Relaxed structures from a DFT study of AsH3 adsorbed on fluorinated monoclinic ZrO2(-111), with 18.0 F per nm²

They can include metastable forms and reference structures, such as a clean host or a free molecule. Learned potentials proposed many of the starting structures, and made any amorphous part.

A slab (AsF48H3O48Zr36), relaxed in r2SCAN+rVV10 with the first 48 atoms held:
136
Lattice="11.9703 0 0 -4.9808 11.1149 0 0 0 28" pbc="T T F"
F 9.416 1.998 5.005
F 3.769 5.708 5.004
F -1.879 9.416 5
F 6.556 1.361 5.582
F 0.907 5.067 5.582
F 7.224 8.771 5.582
F 2.499 2.95 5.812
F 8.819 6.657 5.812
F 3.168 10.36 5.813
F -0.054 2.424 5.918
F 6.268 6.127 5.92
F 0.618 9.832 5.919
F 1.662 0.015 6.116
F 7.983 3.722 6.116
F 2.332 7.427 6.116
F 10.669 0.321 6.457
F 5.018 4.027 6.457
F -0.633 7.733 6.457
Zr 9.733 2.516 6.792
Zr 4.082 6.221 6.792
Zr -1.568 9.925 6.79
O 4.276 0.652 6.855
O -1.375 4.358 6.854
O 4.945 8.062 6.856
Zr 6.382 0.217 7.083
Zr 0.731 3.923 7.081
Zr 7.05 7.628 7.082
Zr 3.832 2.529 7.253
Zr -1.818 6.235 7.253
Zr 4.502 9.94 7.253
F 8.421 0.907 7.529
F 2.77 4.612 7.528
F -2.88 8.319 7.529
Zr 0.495 0.382 7.725
Zr 6.815 4.087 7.724
Zr 1.165 7.793 7.724
F 1.828 2.098 7.913
F 8.149 5.802 7.914
F 2.499 9.507 7.915
O 5.924 2.207 7.965
O 0.273 5.912 7.965
O 6.593 9.617 7.966
O -0.662 2.122 8.224
O 5.658 5.827 8.225
O 0.008 9.533 8.225
O 8.57 3.279 8.473
O 2.92 6.984 8.473
O -2.73 10.69 8.473
O 3.852 2.962 9.2
O -1.797 6.674 9.193
O 4.522 10.375 9.211
O 6.666 0.248 9.537
O 1.008 3.946 9.514
O 7.322 7.655 9.518
O 0.221 0.29 9.843
O 6.548 3.991 9.841
O 0.894 7.702 9.84
Zr 5.544 2.029 10.146
Zr -0.087 5.724 10.122
Zr 6.221 9.436 10.152
O 4.246 0.464 10.305
Zr -0.28 2.366 10.333
O -1.405 4.169 10.291
Zr 6.035 6.068 10.327
O 4.923 7.87 10.323
Zr 0.392 9.783 10.343
Zr 8.615 3.546 10.526
O 4.068 5.443 10.543
Zr 2.953 7.24 10.54
Zr -2.692 10.949 10.544
O 9.72 1.736 10.57
O -1.569 9.148 10.577
Zr -2.874 7.587 10.741
Zr 8.442 0.16 10.773
Zr 2.788 3.881 10.761
O 1.783 1.907 11.027
O 8.095 5.612 11.03
O 2.455 9.313 11.04
O 7.324 1.96 11.399
O 1.664 5.66 11.37
O -3.971 9.369 11.369
O 4.496 2.95 11.696
O -1.18 6.622 11.672
O 5.139 10.321 11.731
O -0.243 2.672 12.388
O 6.048 6.28 12.402
O 0.454 10.112 12.405
O 8.957 3.78 12.649
O 3.303 7.447 12.64
O 2.642 0.077 12.669
F 0.168 0.127 12.948
O 2.392 3.703 12.907
O -3.247 7.387 12.887
F 0.817 7.542 12.946
O 3.087 11.089 12.951
Zr 1.5 1.832 13.124
Zr 7.815 5.527 13.14
Zr 2.178 9.217 13.141
F 6.487 3.776 13.159
F -0.106 5.002 13.359
F 6.278 8.656 13.363
F 5.546 1.38 13.466
Zr -1.174 7.069 13.617
Zr 7.686 1.983 13.651
Zr 4.435 3.387 13.709
Zr 5.214 10.768 13.723
Zr 1.94 5.721 13.77
Zr -3.644 9.389 13.77
O 9.753 1.562 13.899
O -1.531 8.967 13.924
O 4.014 5.297 14.018
Zr -1.405 3.416 14.101
Zr 4.908 7.097 14.088
Zr -0.721 10.831 14.125
F 4.015 9.179 14.319
F 3.236 1.85 14.435
F -2.356 5.556 14.423
F 0.323 2.164 14.747
F 6.685 5.962 14.762
F 1.05 9.635 14.766
F 2.678 7.235 14.95
F 8.427 3.419 14.961
F 6.725 10.284 15.027
F -2.794 10.801 15.016
F 0.162 6.671 15.062
F 7.302 1.048 15.269
F 5.427 3.178 15.344
F 1.764 4.559 15.27
F 8.267 8.195 15.264
F 4.589 0.195 15.921
F -1.098 3.853 15.913
F 5.192 7.624 15.892
As 4.425 11.009 16.716
H 3.176 10.38 17.257
H 9.251 1.232 17.381
H 5.399 10.405 17.687

A slab (AsF48H3O48Zr36), relaxed in r2SCAN+rVV10 with the first 48 atoms held:
136
Lattice="11.9703 0 0 -4.9808 11.1149 0 0 0 28" pbc="T T F"
F 9.416 1.998 5.005
F 3.769 5.708 5.004
F -1.879 9.416 5
F 6.556 1.361 5.582
F 0.907 5.067 5.582
F 7.224 8.771 5.582
F 2.499 2.95 5.812
F 8.819 6.657 5.812
F 3.168 10.36 5.813
F -0.054 2.424 5.918
F 6.268 6.127 5.92
F 0.618 9.832 5.919
F 1.662 0.015 6.116
F 7.983 3.722 6.116
F 2.332 7.427 6.116
F 10.669 0.321 6.457
F 5.018 4.027 6.457
F -0.633 7.733 6.457
Zr 9.733 2.516 6.792
Zr 4.082 6.221 6.792
Zr -1.568 9.925 6.79
O 4.276 0.652 6.855
O -1.375 4.358 6.854
O 4.945 8.062 6.856
Zr 6.382 0.217 7.083
Zr 0.731 3.923 7.081
Zr 7.05 7.628 7.082
Zr 3.832 2.529 7.253
Zr -1.818 6.235 7.253
Zr 4.502 9.94 7.253
F 8.421 0.907 7.529
F 2.77 4.612 7.528
F -2.88 8.319 7.529
Zr 0.495 0.382 7.725
Zr 6.815 4.087 7.724
Zr 1.165 7.793 7.724
F 1.828 2.098 7.913
F 8.149 5.802 7.914
F 2.499 9.507 7.915
O 5.924 2.207 7.965
O 0.273 5.912 7.965
O 6.593 9.617 7.966
O -0.662 2.122 8.224
O 5.658 5.827 8.225
O 0.008 9.533 8.225
O 8.57 3.279 8.473
O 2.92 6.984 8.473
O -2.73 10.69 8.473
O 3.851 2.962 9.2
O -1.797 6.674 9.193
O 4.522 10.374 9.211
O 6.666 0.248 9.537
O 1.008 3.946 9.514
O 7.322 7.655 9.518
O 0.221 0.29 9.843
O 6.548 3.991 9.841
O 0.894 7.702 9.84
Zr 5.544 2.029 10.146
Zr -0.087 5.724 10.122
Zr 6.221 9.436 10.151
O 4.246 0.464 10.306
Zr -0.28 2.366 10.334
O -1.405 4.169 10.291
Zr 6.035 6.068 10.327
O 4.923 7.87 10.323
Zr 0.392 9.783 10.344
Zr 8.615 3.545 10.526
O 4.067 5.443 10.542
Zr 2.953 7.24 10.54
Zr -2.692 10.949 10.545
O 9.72 1.736 10.57
O -1.569 9.148 10.577
Zr -2.874 7.587 10.74
Zr 8.442 0.16 10.773
Zr 2.788 3.88 10.762
O 1.784 1.906 11.028
O 8.095 5.612 11.03
O 2.454 9.313 11.041
O 7.324 1.96 11.399
O 1.664 5.66 11.37
O -3.971 9.369 11.368
O 4.497 2.951 11.697
O -1.18 6.622 11.671
O 5.139 10.321 11.731
O -0.243 2.671 12.389
O 6.047 6.279 12.402
O 0.454 10.111 12.406
O 8.955 3.78 12.65
O 3.303 7.447 12.64
O 2.642 0.076 12.67
F 0.168 0.126 12.949
O 2.391 3.702 12.908
O -3.247 7.388 12.886
F 0.816 7.541 12.946
O 3.087 11.088 12.952
Zr 1.5 1.831 13.124
Zr 7.815 5.528 13.139
Zr 2.178 9.216 13.142
F 6.488 3.776 13.164
F -0.107 5.001 13.358
F 6.277 8.655 13.363
F 5.546 1.381 13.467
Zr -1.174 7.068 13.617
Zr 7.688 1.982 13.65
Zr 4.435 3.387 13.711
Zr 5.213 10.768 13.723
Zr 1.939 5.72 13.77
Zr -3.645 9.389 13.771
O 9.754 1.561 13.897
O -1.531 8.966 13.926
O 4.012 5.297 14.018
Zr -1.405 3.416 14.103
Zr 4.908 7.097 14.088
Zr -0.721 10.831 14.126
F 4.015 9.178 14.32
F 3.235 1.85 14.435
F -2.357 5.556 14.423
F 0.322 2.164 14.748
F 6.685 5.963 14.762
F 1.05 9.635 14.767
F 2.675 7.236 14.948
F 8.432 3.415 14.964
F 6.724 10.283 15.028
F -2.795 10.801 15.016
F 0.16 6.67 15.062
F 7.303 1.049 15.269
F 5.422 3.181 15.348
F 1.764 4.559 15.27
F 8.267 8.194 15.265
F 4.589 0.196 15.921
F -1.093 3.859 15.913
F 5.187 7.618 15.895
As 4.423 11.002 16.718
H 3.172 10.371 17.251
H 9.25 1.219 17.391
H 5.394 10.388 17.686

A slab (AsF48H3O48Zr36), relaxed in r2SCAN+rVV10 with the first 48 atoms held:
136
Lattice="11.9703 0 0 -4.9808 11.1149 0 0 0 28" pbc="T T F"
F 9.416 1.998 5.005
F 3.769 5.708 5.004
F -1.879 9.416 5
F 6.556 1.361 5.582
F 0.907 5.067 5.582
F 7.224 8.771 5.582
F 2.499 2.95 5.812
F 8.819 6.657 5.812
F 3.168 10.36 5.813
F -0.054 2.424 5.918
F 6.268 6.127 5.92
F 0.618 9.832 5.919
F 1.662 0.015 6.116
F 7.983 3.722 6.116
F 2.332 7.427 6.116
F 10.669 0.321 6.457
F 5.018 4.027 6.457
F -0.633 7.733 6.457
Zr 9.733 2.516 6.792
Zr 4.082 6.221 6.792
Zr -1.568 9.925 6.79
O 4.276 0.652 6.855
O -1.375 4.358 6.854
O 4.945 8.062 6.856
Zr 6.382 0.217 7.083
Zr 0.731 3.923 7.081
Zr 7.05 7.628 7.082
Zr 3.832 2.529 7.253
Zr -1.818 6.235 7.253
Zr 4.502 9.94 7.253
F 8.421 0.907 7.529
F 2.77 4.612 7.528
F -2.88 8.319 7.529
Zr 0.495 0.382 7.725
Zr 6.815 4.087 7.724
Zr 1.165 7.793 7.724
F 1.828 2.098 7.913
F 8.149 5.802 7.914
F 2.499 9.507 7.915
O 5.924 2.207 7.965
O 0.273 5.912 7.965
O 6.593 9.617 7.966
O -0.662 2.122 8.224
O 5.658 5.827 8.225
O 0.008 9.533 8.225
O 8.57 3.279 8.473
O 2.92 6.984 8.473
O -2.73 10.69 8.473
O 3.854 2.961 9.196
O -1.799 6.675 9.194
O 4.522 10.376 9.213
O 6.666 0.244 9.533
O 1.004 3.943 9.504
O 7.32 7.66 9.52
O 0.222 0.289 9.843
O 6.546 3.99 9.84
O 0.894 7.702 9.838
Zr 5.558 2.019 10.13
Zr -0.093 5.724 10.12
Zr 6.215 9.439 10.154
O 4.251 0.464 10.308
Zr -0.283 2.364 10.332
O -1.403 4.168 10.292
Zr 6.037 6.07 10.331
O 4.919 7.871 10.322
Zr 0.391 9.778 10.338
Zr 8.611 3.545 10.535
Zr 2.954 7.238 10.54
Zr -2.693 10.951 10.543
O 9.724 1.738 10.57
O 4.071 5.438 10.553
O -1.574 9.149 10.567
Zr 2.772 3.883 10.742
Zr -2.877 7.59 10.742
Zr 8.441 0.17 10.785
O 1.782 1.909 11.029
O 8.094 5.616 11.026
O 2.459 9.309 11.039
O 7.329 1.957 11.392
O 1.662 5.658 11.356
O -3.972 9.374 11.374
O 4.478 2.939 11.675
O -1.175 6.628 11.673
O 5.135 10.33 11.74
O -0.239 2.665 12.394
O 6.06 6.319 12.402
O 0.434 10.059 12.4
O 8.984 3.806 12.645
O 2.652 0.084 12.668
O 3.303 7.43 12.652
F 0.167 0.135 12.95
O 2.404 3.707 12.895
O -3.241 7.392 12.887
O 3.068 11.094 12.949
F 6.497 3.81 12.973
F 0.836 7.518 12.959
Zr 1.511 1.835 13.133
Zr 7.829 5.533 13.14
Zr 2.181 9.218 13.13
F 5.54 1.312 13.361
F -0.092 5 13.362
F 6.27 8.67 13.369
Zr 4.482 3.376 13.631
Zr -1.159 7.066 13.62
Zr 7.609 1.993 13.725
Zr 5.199 10.784 13.731
Zr 1.957 5.702 13.779
Zr -3.657 9.392 13.773
O 9.708 1.57 13.926
O 4.052 5.257 14.032
O -1.546 8.957 13.951
Zr -1.411 3.408 14.08
Zr 4.916 7.09 14.088
Zr -0.723 10.812 14.113
F 4.007 9.182 14.322
F 3.283 1.882 14.429
F -2.347 5.567 14.431
F 0.328 2.157 14.747
F 6.674 5.91 14.759
F 1.043 9.607 14.76
F 8.388 3.454 14.95
F 2.734 7.176 14.982
F 6.725 10.303 15.025
F -2.795 10.823 15.006
F 5.77 3.018 15.094
F 0.178 6.665 15.068
F 7.333 0.928 15.279
F 1.772 4.538 15.275
F 8.232 8.197 15.264
F 4.614 0.221 15.894
F -1.122 3.834 15.901
F 5.244 7.645 15.878
As 4.467 10.974 16.752
H 3.254 10.279 17.296
H 9.233 1.176 17.44
H 5.473 10.403 17.712

A slab (AsF48H3O48Zr36), relaxed in r2SCAN+rVV10 with the first 48 atoms held:
136
Lattice="11.9703 0 0 -4.9808 11.1149 0 0 0 28" pbc="T T F"
F 9.416 1.998 5.005
F 3.769 5.708 5.004
F -1.879 9.416 5
F 6.556 1.361 5.582
F 0.907 5.067 5.582
F 7.224 8.771 5.582
F 2.499 2.95 5.812
F 8.819 6.657 5.812
F 3.168 10.36 5.813
F -0.054 2.424 5.918
F 6.268 6.127 5.92
F 0.618 9.832 5.919
F 1.662 0.015 6.116
F 7.983 3.722 6.116
F 2.332 7.427 6.116
F 10.669 0.321 6.457
F 5.018 4.027 6.457
F -0.633 7.733 6.457
Zr 9.733 2.516 6.792
Zr 4.082 6.221 6.792
Zr -1.568 9.925 6.79
O 4.276 0.652 6.855
O -1.375 4.358 6.854
O 4.945 8.062 6.856
Zr 6.382 0.217 7.083
Zr 0.731 3.923 7.081
Zr 7.05 7.628 7.082
Zr 3.832 2.529 7.253
Zr -1.818 6.235 7.253
Zr 4.502 9.94 7.253
F 8.421 0.907 7.529
F 2.77 4.612 7.528
F -2.88 8.319 7.529
Zr 0.495 0.382 7.725
Zr 6.815 4.087 7.724
Zr 1.165 7.793 7.724
F 1.828 2.098 7.913
F 8.149 5.802 7.914
F 2.499 9.507 7.915
O 5.924 2.207 7.965
O 0.273 5.912 7.965
O 6.593 9.617 7.966
O -0.662 2.122 8.224
O 5.658 5.827 8.225
O 0.008 9.533 8.225
O 8.57 3.279 8.473
O 2.92 6.984 8.473
O -2.73 10.69 8.473
O 3.854 2.961 9.196
O -1.799 6.675 9.194
O 4.522 10.377 9.213
O 6.666 0.244 9.533
O 1.004 3.943 9.504
O 7.32 7.66 9.519
O 0.222 0.289 9.843
O 6.546 3.99 9.84
O 0.894 7.702 9.838
Zr 5.558 2.019 10.129
Zr -0.093 5.724 10.12
Zr 6.215 9.439 10.154
O 4.251 0.464 10.308
Zr -0.283 2.364 10.332
O -1.403 4.168 10.292
Zr 6.037 6.07 10.331
O 4.919 7.871 10.323
Zr 0.391 9.778 10.338
Zr 8.611 3.545 10.535
Zr 2.954 7.238 10.54
Zr -2.693 10.951 10.543
O 9.725 1.738 10.57
O 4.071 5.438 10.553
O -1.575 9.149 10.567
Zr 2.772 3.883 10.741
Zr -2.877 7.59 10.742
Zr 8.441 0.17 10.785
O 1.782 1.909 11.028
O 8.094 5.617 11.025
O 2.459 9.309 11.039
O 7.329 1.957 11.391
O 1.662 5.658 11.356
O -3.973 9.374 11.374
O 4.478 2.939 11.674
O -1.174 6.628 11.673
O 5.134 10.33 11.739
O -0.238 2.666 12.393
O 6.061 6.32 12.402
O 0.433 10.058 12.399
O 8.985 3.808 12.643
O 2.652 0.084 12.667
O 3.303 7.431 12.652
F 0.166 0.135 12.948
O 2.404 3.707 12.894
O -3.241 7.392 12.887
O 3.067 11.094 12.948
F 6.498 3.811 12.968
F 0.836 7.518 12.959
Zr 1.511 1.834 13.132
Zr 7.829 5.533 13.14
Zr 2.181 9.219 13.13
F 5.54 1.311 13.358
F -0.093 5 13.361
F 6.268 8.67 13.368
Zr 4.483 3.376 13.628
Zr -1.158 7.066 13.619
Zr 7.608 1.994 13.724
Zr 5.198 10.784 13.731
Zr 1.958 5.701 13.778
Zr -3.658 9.392 13.772
O 9.708 1.571 13.922
O 4.052 5.256 14.029
O -1.546 8.957 13.952
Zr -1.411 3.409 14.079
Zr 4.916 7.09 14.088
Zr -0.723 10.811 14.112
F 4.005 9.184 14.325
F 3.284 1.883 14.429
F -2.346 5.568 14.431
F 0.327 2.157 14.747
F 6.673 5.909 14.759
F 1.043 9.608 14.759
F 8.388 3.456 14.947
F 2.737 7.173 14.983
F 6.725 10.302 15.024
F -2.797 10.825 15.003
F 5.775 3.016 15.088
F 0.178 6.665 15.067
F 7.333 0.927 15.277
F 1.771 4.538 15.274
F 8.23 8.197 15.263
F 4.611 0.22 15.893
F -1.127 3.829 15.901
F 5.247 7.647 15.876
As 4.48 11.001 16.756
H 3.266 10.338 17.337
H 9.266 1.229 17.402
H 5.489 10.452 17.726
